Relaxed structures: Pd3Pt on amorphous ZrO2

The learned potential PET-MAD made the oxide and the electrode by melting and quenching. DFT then relaxed the atoms toward forces of 0.1 eV/Å.

A periodic stack of oxide and electrode (O84Pd62Pt20Zr42), relaxed in r2SCAN:
208
Lattice="10.5 0 0 0 10.5 0 0 0 26.0493" pbc="T T T"
Zr 1.932 3.337 0.032
Zr 1.854 8.972 0.021
Zr 9.55 1.094 0.091
O 0.249 10.015 0.175
Zr 7.366 3.721 0.45
O 3.205 4.867 0.517
Zr 9.665 6.444 0.483
O 0.888 7.372 0.905
O 3.597 7.35 0.91
O 5.739 10.425 0.959
O 3.233 2.04 1.065
O 0.672 4.785 1.117
O 0.594 2.126 1.249
O 6.226 7.877 1.169
O 3.004 9.935 1.362
O 5.914 2.546 1.548
O 5.849 5.162 1.52
O 8.466 2.285 1.647
O 8.54 5.085 1.607
O 8.441 10.202 1.621
Zr 2.218 6.09 1.911
O 8.972 7.551 2.093
Zr 4.59 8.805 2.099
Zr 6.966 0.878 2.441
Zr 2.159 1.169 2.547
Zr 10.087 3.53 2.693
Zr 7.177 6.658 2.658
O 0.723 10.002 3.149
Zr 5.289 3.897 3.151
O 3.442 5.081 3.266
O 2.706 7.635 3.343
Zr 9.328 9.216 3.261
O 5.342 7.431 3.509
O 3.789 2.507 3.597
O 1.25 2.674 3.634
O 5.569 10.075 3.561
O 0.409 5.252 3.659
O 3.107 0.115 4.016
O 6.837 5.079 3.972
O 8.241 0.246 4.139
O 6.243 2.142 4.106
O 7.719 8.08 4.198
O 8.979 3.033 4.271
Zr 1.902 9.06 4.7
Zr 2.577 3.821 4.912
Zr 3.999 6.569 4.91
O 0.094 7.897 4.881
Zr 4.572 1.142 5.005
Zr 6.101 8.793 5.217
O 4.678 4.545 5.286
Zr 7.983 1.837 5.489
Zr 0.133 5.882 5.529
O 3.864 8.588 5.516
O 2.26 5.899 5.651
O 1.085 0.013 5.881
O 6.08 0.162 6.09
O 3.074 2.144 6.067
O 0.891 3.779 6.077
Zr 6.806 5.073 6.142
O 5.804 6.917 6.073
O 8.772 5.507 6.177
O 6.803 3.095 6.577
Zr 0.976 1.813 6.75
O 9.428 1.709 6.883
Pd 0.232 8.927 7.037
Pd 6.458 2.482 8.704
Pd 9.163 5.068 8.731
Pd 6.448 10.328 8.723
Pd 3.821 2.419 8.847
Pd 6.554 7.696 8.791
Pd 9.19 7.667 8.834
Pd 3.834 10.281 8.848
Pt 9.081 2.446 8.91
Pd 1.306 4.991 8.892
Pd 3.933 5.047 8.907
Pd 6.526 5.095 8.886
Pd 3.927 7.662 8.874
Pd 9.078 10.287 8.894
Pt 1.338 7.595 9.01
Pt 1.247 10.264 9.025
Pd 1.237 2.393 9.141
Pt 5.2 1.109 10.897
Pd 7.889 6.339 10.947
Pd 5.222 8.986 10.941
Pt 7.818 8.953 10.926
Pt 7.788 1.074 10.974
Pd 5.255 3.718 10.975
Pt 7.888 3.704 10.952
Pt 2.628 6.315 11.03
Pt 10.488 6.3 10.996
Pd 5.252 6.365 10.995
Pd 2.584 1.055 11.056
Pd 10.418 1.052 11.106
Pt 2.643 3.705 11.081
Pd 10.485 3.713 11.075
Pd 2.614 8.939 11.061
Pd 10.438 8.921 11.063
Pt 3.928 2.387 13.149
Pd 6.538 2.384 13.099
Pd 6.585 5.009 13.128
Pd 3.958 7.615 13.148
Pd 6.58 7.63 13.096
Pd 9.178 7.593 13.144
Pt 3.929 10.245 13.12
Pd 6.536 10.246 13.086
Pd 9.134 10.208 13.139
Pd 1.292 2.371 13.198
Pt 9.154 2.367 13.162
Pd 1.338 4.987 13.184
Pd 3.971 5.008 13.185
Pd 9.204 5.004 13.152
Pd 1.31 7.577 13.162
Pt 1.281 10.215 13.15
Pd 5.23 1.046 15.235
Pd 10.47 1.016 15.245
Pd 0.007 8.896 15.249
Pd 2.631 8.911 15.243
Pd 5.273 8.93 15.242
Pd 2.609 1.034 15.259
Pd 7.835 1.025 15.252
Pt 5.254 3.636 15.349
Pd 7.893 3.644 15.266
Pt 0.025 3.657 15.32
Pd 0.047 6.267 15.314
Pt 2.662 6.275 15.311
Pt 5.283 6.309 15.307
Pt 7.919 6.306 15.285
Pt 7.886 8.915 15.292
Pd 2.649 3.656 15.353
Pd 3.929 10.235 17.303
Pd 1.274 2.308 17.378
Pd 9.135 2.292 17.385
Pd 9.253 4.899 17.443
Pd 6.651 4.969 17.36
Pd 9.226 7.543 17.428
Pd 1.358 7.581 17.355
Pd 3.986 7.63 17.396
Pd 9.154 10.149 17.357
Pd 1.314 10.19 17.361
Pd 6.534 10.221 17.371
Pd 3.885 2.345 17.53
Pd 6.501 2.365 17.455
Pd 1.403 4.94 17.496
Pd 4.072 4.998 17.542
Pd 6.616 7.588 17.501
Pd 10.36 0.974 19.312
O 2.955 8.114 19.335
O 10.142 7.428 19.363
O 6.784 1.865 19.455
O 3.34 1.547 19.6
O 4.665 5.629 19.705
O 8.371 4.907 19.83
O 1.747 5.228 19.759
O 6.757 7.613 19.819
Zr 1.918 3.092 19.994
Zr 3.008 10.024 19.979
O 5.074 10.248 20.046
O 10.374 3.396 20.137
Zr 8.365 2.833 20.285
Zr 10.253 5.614 20.363
Zr 6.524 5.692 20.37
Zr 3.174 6.569 20.643
O 1.034 10.307 20.722
Zr 5.21 1.866 20.841
Zr 10.12 8.755 20.892
O 3.632 3.537 20.981
O 8.337 9.664 20.959
Zr 6.296 9.073 21.104
O 6.568 3.612 21.211
O 1.294 7.44 21.563
O 4.476 8.072 21.767
O 9.22 7.043 21.878
O 6.469 0.581 22
O 1.559 2.414 22.127
O 3.203 10.393 22.074
O 8.952 2.035 22.178
O 0.259 4.896 22.179
O 2.904 5.632 22.449
O 6.451 6.025 22.369
O 4.944 2.566 22.808
Zr 8.273 0.162 22.869
Zr 1.329 0.503 22.891
O 10.178 9.762 22.858
Zr 3.171 3.629 22.991
O 8.339 4.503 23.155
O 7.204 8.741 23.216
Zr 6.316 4.043 23.347
Zr 1.211 6.363 23.311
Zr 10.02 3.422 23.489
Zr 8.105 6.69 23.538
Zr 3.907 8.958 23.555
O 4.564 4.806 24.201
O 1.427 4.256 24.299
O 0.219 1.586 24.374
O 2.425 7.653 24.398
O 2.359 10.128 24.437
O 10.023 6.192 24.518
O 5.085 10.333 24.559
O 3.185 2.363 24.692
O 5.234 7.762 24.76
O 8.038 0.228 24.934
O 6.287 2.685 25.049
O 6.905 5.331 25.131
O 9.065 3.192 25.386
O 8.245 7.675 25.428
Zr 6.745 9.087 25.472
Zr 4.77 1.503 25.704
Zr 4.906 6.016 25.798

A periodic stack of oxide and electrode (O84Pd62Pt20Zr42), relaxed in r2SCAN:
208
Lattice="10.5 0 0 0 10.5 0 0 0 26.7891" pbc="T T T"
Zr 6.723 9.408 0.124
Zr 4.082 0.924 0.432
Zr 8.003 2.732 0.425
Zr 3.731 4.338 0.652
O 0.272 6.303 0.686
O 7.195 0.895 0.86
O 7.341 4.696 0.989
O 5.992 7.595 1.188
Zr 9.813 7.898 1.176
O 1.859 3.627 1.28
O 2.258 0.632 1.364
O 9.732 3.735 1.365
O 4.971 9.87 1.359
O 8.137 9.22 1.735
O 4.642 2.505 1.802
O 2.515 8.388 1.836
O 10.296 1.145 1.873
O 4.104 5.744 2.056
Zr 4.376 8.134 2.404
O 8.745 6.616 2.546
Zr 8.427 0.482 2.615
O 7.753 2.581 2.608
Zr 0.844 2.843 2.816
Zr 8.258 4.622 2.894
Zr 1.716 9.805 3.031
O 10.383 8.71 3.118
Zr 5.732 2.209 3.619
O 6.691 0.453 3.785
O 6.167 4.304 3.843
O 3.648 9.651 3.79
O 10.08 4.06 3.884
O 1.402 1.201 3.979
O 2.528 3.847 4.045
Zr 3.991 5.354 4.051
O 5.28 7.198 4.17
Zr 9.05 7.546 4.329
O 2.686 6.799 4.374
O 9.213 0.661 4.55
O 8.247 5.547 4.849
O 4.186 1.759 4.947
O 7.713 8.657 5.289
O 1.503 9.443 5.359
O 6.851 2.364 5.549
O 10.435 6.852 5.561
Zr 3.649 10.348 5.716
Zr 7.511 0.447 5.846
Zr 0.399 0.756 5.85
O 4.494 4.414 5.848
Zr 10.192 4.685 5.878
O 0.642 2.831 5.982
Zr 2.81 3.12 5.983
Zr 6.746 4.421 5.964
Zr 5.815 7.947 5.954
Zr 1.914 7.355 6.094
O 5.647 10.045 6.103
O 3.791 8.283 6.43
O 1.734 5.194 6.451
O 2.365 1.117 6.701
O 6.369 6.252 6.839
O 8.604 4.069 6.918
O 9.288 0.154 6.98
Pd 1.843 5.782 8.506
Pd 1.341 8.406 8.75
Pd 9.433 1.138 8.831
Pd 4.451 3.106 8.799
Pd 7.044 3.709 8.843
Pd 9.75 3.816 8.832
Pd 9.235 8.972 8.765
Pd 1.615 0.558 8.853
Pt 6.804 1.065 8.853
Pd 1.835 3.211 8.906
Pd 7.113 6.39 8.879
Pd 6.64 8.958 8.858
Pt 4.259 0.51 9.029
Pd 4.427 5.75 9.014
Pd 4.02 8.357 9.061
Pd 9.896 6.495 9.247
Pd 2.307 7.042 10.837
Pd 0.344 2.082 10.948
Pt 8.241 2.266 10.985
Pt 3.074 4.497 11.005
Pt 5.72 4.616 11.015
Pd 0.495 4.781 11.021
Pd 8.35 4.894 10.974
Pt 8.237 7.55 11.002
Pd 0.166 9.834 10.951
Pd 8.062 10.154 10.985
Pd 2.984 1.865 11.059
Pd 5.605 2.014 11.086
Pt 5.533 7.254 11.063
Pt 2.767 9.694 11.069
Pt 5.436 9.875 11.123
Pt 1.557 0.576 13.105
Pd 9.427 0.826 13.089
Pt 1.697 3.229 13.114
Pd 6.954 3.35 13.144
Pd 9.569 3.458 13.096
Pd 4.302 5.792 13.114
Pt 6.951 5.979 13.124
Pd 9.604 6.113 13.073
Pd 1.523 8.438 13.143
Pt 9.418 8.71 13.08
Pd 4.176 0.528 13.239
Pd 6.802 0.731 13.212
Pd 4.333 3.168 13.201
Pd 1.697 5.856 13.176
Pd 4.129 8.392 13.168
Pd 6.775 8.619 13.163
Pt 0.294 1.944 15.201
Pd 5.537 7.125 15.248
Pt 8.214 7.265 15.213
Pd 0.219 9.814 15.203
Pd 2.897 1.769 15.323
Pt 5.526 1.863 15.317
Pd 8.163 1.99 15.275
Pd 2.986 4.422 15.301
Pt 5.606 4.477 15.282
Pd 0.377 4.571 15.264
Pt 8.243 4.625 15.268
Pd 2.94 7.058 15.35
Pd 0.355 7.213 15.305
Pd 5.43 9.75 15.337
Pt 8.087 9.879 15.289
Pd 2.809 9.656 15.376
Pd 9.541 3.183 17.348
Pt 6.944 5.781 17.33
Pd 6.94 8.424 17.32
Pd 1.649 3.026 17.408
Pd 4.283 3.002 17.425
Pd 6.911 3.152 17.445
Pd 1.665 5.691 17.436
Pd 4.289 5.667 17.357
Pd 9.55 5.886 17.379
Pd 9.528 8.565 17.377
Pd 0.593 0.482 17.47
Pd 4.29 8.388 17.503
Pd 5.917 0.647 17.613
Pd 8.512 0.668 17.639
Pd 1.666 8.391 17.579
Pd 3.255 0.453 17.718
Pd 5.631 6.733 19.4
Pd 5.815 9.363 19.467
Pd 1.493 1.328 19.74
O 1.999 7.793 19.729
O 0.967 4.757 19.801
O 3.524 0.269 20.203
O 5.152 4.84 20.268
O 9.506 7.525 20.3
O 8.376 3.393 20.383
Zr 0.653 6.525 20.626
O 7.527 9.866 20.58
Zr 7.791 1.307 20.741
O 9.974 1.276 20.651
Zr 3.39 8.752 20.753
Zr 10.343 3.436 20.882
O 6.017 2.238 21.014
O 3.074 3.204 21.291
Zr 6.839 4.508 21.271
O 4.512 7.247 21.541
Zr 4.157 1.565 21.607
Zr 3.632 5.08 21.698
Zr 8.285 8.26 21.662
O 9.934 5.152 21.903
O 7.354 6.366 21.965
O 1.962 9.359 22.144
O 1.996 6.297 22.2
Zr 0.511 0.469 22.281
O 9.667 9.502 22.53
O 7.826 1.12 22.836
O 10.441 2.563 22.812
O 5.339 4.972 22.833
O 4.518 10.177 22.766
O 2.394 1.166 23.038
O 6.677 8.836 22.966
O 7.688 3.762 23.128
Zr 5.774 7.172 23.539
O 4.907 2.172 23.559
O 9.021 7.422 23.6
O 3.037 4.472 23.723
Zr 8.956 5.412 23.734
Zr 6.252 0.191 23.913
Zr 2.868 9.56 24.014
O 3.768 7.675 24.101
Zr 9.017 2.146 24.296
O 0.021 0.428 24.383
Zr 2.724 2.598 24.434
Zr 2.117 6.363 24.38
Zr 5.834 3.796 24.52
O 1.278 8.307 24.54
O 7.043 5.729 24.619
O 0.297 5.626 24.675
Zr 9.648 8.982 24.718
O 7.869 10.01 25.123
O 7.043 2.406 25.326
O 9.132 3.993 25.407
O 5.997 7.926 25.436
O 2.62 0.415 25.603
O 1.159 2.706 25.63
O 5.287 0.075 25.671
O 4.048 2.729 26.003
O 5.205 5 26.115
O 2.454 5.313 26.162
O 9.379 1.616 26.254
O 8.45 7.633 26.428
Zr 0.715 0.804 26.641
Zr 0.428 4.559 26.584
Zr 6.769 6.336 26.629
O 10.495 9.413 26.679

A periodic stack of oxide and electrode (O84Pd62Pt20Zr42), relaxed in r2SCAN:
208
Lattice="10.5 0 0 0 10.5 0 0 0 26.4228" pbc="T T T"
O 3.754 2.929 0.034
Zr 6.484 5.967 0.004
Zr 8.019 9.373 0.049
O 4.603 10.008 0.036
Zr 1.68 5.334 0.068
Zr 3.613 8.287 0.185
O 0.304 0.748 0.411
Zr 7.559 2.558 0.363
Zr 1.877 2.114 0.732
O 4.878 6.752 0.879
O 8.27 0.724 1.032
O 5.767 1.588 0.958
O 6.111 4.173 0.988
O 0.065 6.047 1.097
O 2.45 6.875 1.349
O 6.593 8.982 1.382
O 7.78 6.585 1.475
O 2.181 4.019 1.632
O 9.343 9.001 1.712
Zr 4.545 3.314 1.931
O 3.412 1.228 2.013
O 8.512 3.037 2.238
Zr 9.08 5.128 2.188
Zr 5.257 10.455 2.166
Zr 9.855 0.544 2.335
Zr 0.613 7.711 2.309
O 3.855 8.938 2.309
O 0.94 1.761 2.632
Zr 7.744 8.084 2.948
Zr 4.037 6.966 3.007
O 0.931 9.681 2.967
O 4.056 4.977 3.106
O 9.562 6.959 3.276
O 5.837 2.645 3.448
O 10.495 4.395 3.461
O 6.865 10.103 3.454
O 6.04 7.145 3.558
Zr 2.304 0.533 3.773
Zr 1.892 4.462 3.812
O 1.944 6.778 3.768
O 3.04 2.761 4.115
O 7.583 4.941 4.063
Zr 7.881 2.958 4.214
O 9.058 1.051 4.277
O 4.354 0.391 4.403
O 8.205 8.462 4.959
Zr 4.707 2.492 5.229
Zr 6.178 5.958 5.272
O 4.232 6.87 5.254
O 2.546 9.127 5.301
O 1.314 1.15 5.417
Zr 7.318 10.351 5.351
O 6.746 1.815 5.658
O 1.98 5.056 5.747
O 9.12 3.153 5.884
Zr 2.231 7.109 5.856
O 5.262 4.304 5.952
Zr 10.114 1.486 6.234
O 0.162 7.323 6.197
O 5.921 9.358 6.345
Zr 4.018 9.957 6.372
O 7.44 6.516 6.722
O 9.013 10.213 6.66
O 4.061 1.425 6.792
Zr 8.889 7.957 6.797
Pd 7.41 2.92 7.505
Pd 4.676 7.606 7.744
Pd 1.839 4.492 7.771
Pd 4.468 4.824 7.968
Pt 0.626 6.991 8.248
Pd 9.66 4.732 8.303
Pd 8.696 0.786 8.53
Pd 2.969 1.16 8.523
Pd 6.962 5.395 8.666
Pd 2.315 8.985 8.672
Pd 7.324 9.017 8.947
Pt 0.326 2.474 9.087
Pd 5.528 2.808 9.334
Pd 10.156 9.291 9.468
Pt 4.741 9.577 9.472
Pd 3.209 6.509 9.604
Pd 8.792 6.966 9.83
Pd 2.764 3.41 9.937
Pt 8.193 3.12 9.975
Pt 5.931 7.304 10.393
Pt 1.483 0.532 10.466
Pd 6.725 0.705 10.458
Pd 0.89 7.266 10.723
Pd 4.074 1.084 11.031
Pt 10.123 4.84 10.967
Pt 4.832 4.863 10.958
Pd 9.399 0.969 11.091
Pt 7.424 5.243 11.468
Pd 2.881 8.947 11.461
Pd 8.093 8.994 11.528
Pt 2.171 5.214 11.71
Pd 0.941 2.674 12.007
Pd 6.173 2.742 12.086
Pd 0.2 9.405 12.236
Pt 5.45 9.455 12.176
Pt 8.767 3.129 12.645
Pd 4.167 6.897 12.559
Pd 3.513 3.114 12.686
Pd 9.423 6.881 12.655
Pd 7.506 0.578 13.143
Pd 2.271 0.562 13.152
Pd 6.749 7.31 13.197
Pd 1.535 7.304 13.334
Pd 0.284 4.764 13.688
Pt 5.535 4.791 13.672
Pt 4.851 1.004 13.766
Pd 10.104 1.029 13.782
Pd 3.611 8.944 14.213
Pd 8.833 8.954 14.237
Pd 8.126 5.183 14.282
Pd 2.904 5.182 14.362
Pd 6.886 2.619 14.762
Pt 1.633 2.664 14.769
Pd 0.923 9.401 14.892
Pd 6.188 9.434 14.947
Pt 4.915 6.878 15.316
Pt 4.229 3.023 15.429
Pd 9.516 3.053 15.421
Pt 10.184 6.918 15.425
Pd 2.979 0.554 15.816
Pd 8.258 0.556 15.839
Pd 7.508 7.257 15.908
Pd 2.296 7.249 15.961
Pt 6.192 4.693 16.279
Pd 1.01 4.771 16.417
Pd 0.337 0.955 16.558
Pd 5.526 1.068 16.709
Pd 8.855 5.158 17
Pd 4.319 9.028 16.981
Pd 9.531 9.055 17.026
Pd 3.615 5.085 17.063
Pd 7.693 2.627 17.373
Pd 2.353 2.713 17.44
Pd 1.615 9.34 17.52
Pt 6.928 9.442 17.576
Pd 5.585 6.859 17.901
Pd 10.268 3.083 18.137
Pd 0.327 6.862 18.06
Pd 3.377 0.549 18.526
Pd 8.159 7.194 18.569
Pd 2.985 7.387 18.602
Pd 6.779 4.708 18.841
Zr 5.983 1.116 19.344
O 7.573 10.345 19.46
O 7.32 2.648 19.575
O 2.599 4.519 19.666
O 4.932 6.375 19.836
O 0.981 7.019 20.117
O 4.592 2.39 20.28
Zr 4.422 4.444 20.335
O 10.447 2.99 20.37
Zr 0.859 5.004 20.552
O 7.364 7.937 20.555
Zr 5.187 8.231 20.616
O 0.031 10.086 20.592
O 5.042 10.276 20.661
O 9.25 5.201 20.989
Zr 8.453 3.252 21.101
Zr 8.587 9.672 21.076
O 6.651 4.713 21.448
O 3.329 7.892 21.448
Zr 1.329 8.648 21.368
O 2.379 10.491 21.493
Zr 0.657 1.337 21.728
O 8.896 1.284 21.792
Zr 7.823 6.375 21.816
O 2.373 2.476 21.935
Zr 4.04 1.179 22.029
O 9.611 8.005 22.045
O 6.2 1.921 22.303
O 4.177 4.872 22.342
O 1.678 5.327 22.331
O 5.714 7.498 22.494
O 7.414 9.799 22.739
O 0.251 3.125 23.159
O 8.043 3.465 23.156
Zr 3.422 6.71 23.181
O 0.394 0.182 23.341
Zr 5.815 3.832 23.348
O 1.532 7.867 23.287
Zr 7.673 1.292 23.611
Zr 2.176 3.731 23.618
O 8.64 6.038 23.621
O 4.646 0.062 23.669
O 4.035 2.663 23.747
Zr 10.14 7.388 23.985
Zr 5.923 8.952 24.036
Zr 9.493 4.057 24.573
O 6.003 5.313 24.576
O 4.168 7.913 24.63
O 2.873 5.438 24.766
O 6.336 2.499 24.938
O 0.273 5.73 24.924
O 6.957 0.006 25.122
O 8.884 2.116 25.162
O 9.636 8.906 25.184
Zr 0.901 10.25 25.227
O 2.501 0.957 25.438
O 6.983 7.859 25.38
Zr 4.622 1.341 25.483
O 1.108 3.468 25.642
O 1.705 8.644 26.104
O 8.482 4.465 26.363

A periodic stack of oxide and electrode (O84Pd62Pt20Zr42), relaxed in r2SCAN:
208
Lattice="10.5 0 0 0 10.5 0 0 0 26.711" pbc="T T T"
Zr 9.242 8.852 0.181
Zr 7.454 5.459 0.283
Zr 3.968 7.18 0.435
O 3.016 0.292 0.465
O 5.232 8.799 0.507
O 8.93 2.117 0.771
Zr 10.345 3.701 0.77
Zr 6.861 2.107 0.934
O 1.541 2.436 0.895
O 5.518 6.003 1.029
O 7.787 7.456 0.992
O 2.351 8.194 1.095
O 0.358 10.297 1.057
O 10.231 7.645 1.528
O 5.77 0.543 1.552
O 6.699 4 1.67
O 8.305 9.872 1.776
O 3.697 3.607 1.924
O 1.247 4.748 1.871
O 8.848 5.125 1.913
Zr 6.367 9.197 2.179
Zr 2.389 9.995 2.24
Zr 1.38 6.715 2.279
Zr 9.636 0.89 2.524
O 3.503 6.481 2.624
O 10.169 2.926 2.817
Zr 4.922 4.904 2.778
O 7.703 1.812 3.021
Zr 8.763 7.009 2.969
Zr 2.002 2.832 3.111
O 3.408 1.221 3.239
O 4.148 9.202 3.164
O 1.065 0.707 3.385
Zr 8.164 3.821 3.392
O 6.739 7.641 3.459
O 0.102 6.323 3.756
O 1.746 8.33 3.811
O 6.095 3.779 4.008
O 6.439 10.217 4.051
O 3.125 4.074 4.395
O 8.203 5.553 4.441
Zr 3.733 7.478 4.529
O 9.384 0.593 4.577
O 9.041 8.206 4.616
Zr 4.412 0.268 4.723
O 4.934 5.885 4.776
Zr 7.495 1.263 5.108
O 1.132 2.77 5.197
O 8.423 3.156 5.385
Zr 0.416 7.553 5.417
Zr 7.013 8.412 5.406
Zr 0.731 0.674 5.581
O 5.45 1.82 5.597
O 2.29 6.563 5.667
O 4.872 8.727 5.687
O 2.75 0.347 5.84
Zr 5.076 3.947 5.796
Zr 1.828 4.511 6.047
O 10.476 5.597 6.346
O 7.409 10.149 6.298
Zr 8.464 5.025 6.407
O 0.445 9.301 6.398
O 7.549 6.884 6.565
O 6.573 4.341 6.981
O 3.507 4.277 7.091
Pd 2.463 1.057 7.911
Pd 8.003 0.312 8.051
Pd 10.314 1.586 8.096
Pd 4.722 8.369 8.344
Pd 7.429 7.803 8.412
Pd 9.99 9.078 8.506
Pd 4.219 5.567 8.798
Pd 6.936 5.064 8.921
Pd 1.561 5.922 8.944
Pt 9.452 6.363 9.26
Pd 6.726 2.37 9.355
Pd 4.041 2.707 9.4
Pd 1.394 3.242 9.412
Pd 9.19 3.598 9.562
Pd 6.316 10.06 9.873
Pt 3.673 10.336 9.916
Pt 1.038 0.288 10.067
Pt 8.838 0.84 10.352
Pd 5.887 7.095 10.481
Pd 3.252 7.566 10.474
Pd 0.678 8.008 10.637
Pt 8.459 8.487 10.738
Pd 5.565 4.299 11.071
Pd 2.927 4.768 11.069
Pt 0.269 5.18 11.219
Pd 8.03 5.551 11.365
Pd 5.327 1.514 11.515
Pd 2.635 1.939 11.561
Pd 10.496 2.438 11.732
Pd 7.761 2.8 11.904
Pd 4.979 9.22 12.015
Pt 2.28 9.642 12.124
Pd 10.136 10.042 12.301
Pt 7.452 10.411 12.428
Pt 4.58 6.366 12.693
Pt 1.908 6.75 12.752
Pd 9.746 7.184 12.879
Pd 7.064 7.564 12.973
Pd 4.21 3.542 13.241
Pd 1.55 3.994 13.304
Pd 9.4 4.387 13.468
Pt 6.699 4.742 13.562
Pd 3.904 0.749 13.677
Pd 1.228 1.195 13.805
Pt 9.082 1.565 13.975
Pd 6.386 1.972 14.019
Pt 3.572 8.45 14.191
Pd 0.882 8.809 14.341
Pt 8.753 9.209 14.505
Pt 6.067 9.573 14.54
Pt 3.197 5.594 14.887
Pd 0.524 5.98 15.041
Pd 8.384 6.395 15.14
Pd 5.672 6.648 15.217
Pd 2.841 2.768 15.425
Pt 0.152 3.144 15.539
Pt 7.984 3.535 15.657
Pd 5.302 3.901 15.808
Pt 2.481 10.419 15.798
Pd 10.325 0.298 16.099
Pt 5.049 1.128 16.096
Pd 7.701 0.723 16.172
Pd 2.224 7.627 16.456
Pd 4.688 8.74 16.649
Pd 10.062 8.104 16.66
Pd 7.398 8.447 16.662
Pd 1.823 4.736 17.138
Pd 9.664 5.064 17.258
Pd 6.967 5.453 17.361
Pd 4.244 5.843 17.459
Pd 1.42 1.998 17.618
Pd 9.272 2.297 17.758
Pd 6.635 2.679 17.954
Pd 3.926 2.95 17.994
Pd 3.652 0.26 18.107
Pd 1.088 9.791 18.297
Pd 6.264 10.431 18.31
Pd 8.884 10.05 18.516
Pd 0.836 6.932 18.712
Pd 5.922 7.708 18.692
Pd 8.657 7.189 18.759
Pd 3.29 8.192 18.882
O 8.581 5.353 19.892
O 3.421 2.349 20.147
O 6.472 2.91 20.084
Zr 6.526 4.949 20.085
O 1.302 0.461 20.248
O 2.193 6.091 20.629
Zr 3.367 0.382 20.69
O 4.529 5.008 20.652
O 6.154 7.012 20.66
O 8.266 10.382 20.716
Zr 2.689 4.06 20.871
O 5.638 0.252 21.036
O 2.853 8.706 20.975
Zr 6.717 9.011 21.015
O 8.996 2.406 21.085
Zr 10.204 0.705 21.385
Zr 4.148 6.927 21.378
Zr 0.996 7.579 21.41
Zr 7.122 1.68 21.528
O 0.771 3.672 21.498
Zr 9.356 4.458 21.503
O 7.28 4.672 22.022
O 10.474 9.208 22.197
O 10.166 6.318 22.33
O 5.071 8.523 22.427
O 3.217 0.464 22.607
O 7.638 8.335 22.745
O 2.903 4.089 22.857
O 2.53 7.279 22.988
O 0.529 1.375 23.057
O 5.076 6.021 23.139
O 8.474 0.631 23.173
O 6.802 2.482 23.404
O 9.457 4.003 23.575
Zr 3.26 9.274 23.601
Zr 1.077 3.161 23.653
Zr 9.128 9.299 23.822
Zr 6.346 4.417 23.95
Zr 6.162 7.941 24.218
Zr 3.279 5.675 24.319
O 1.23 5.166 24.536
Zr 9.924 5.888 24.46
O 4.995 9.773 24.612
Zr 8.408 1.893 24.885
O 7.18 6.122 24.926
O 1.927 9.85 24.901
O 4.607 4.238 24.966
O 2.399 2.344 25.113
O 4.178 7.426 25.105
O 10.022 7.832 25.079
O 7.644 8.821 25.285
O 9.664 0.021 25.473
O 10.405 2.578 25.486
O 7.348 3.629 25.762
O 7.022 0.918 25.935
Zr 1.143 0.815 26.025
O 9.504 5.195 26.287
Zr 4.912 0.223 26.375
O 2.985 5.482 26.433
O 4.972 2.268 26.622
Zr 3.369 3.393 26.594
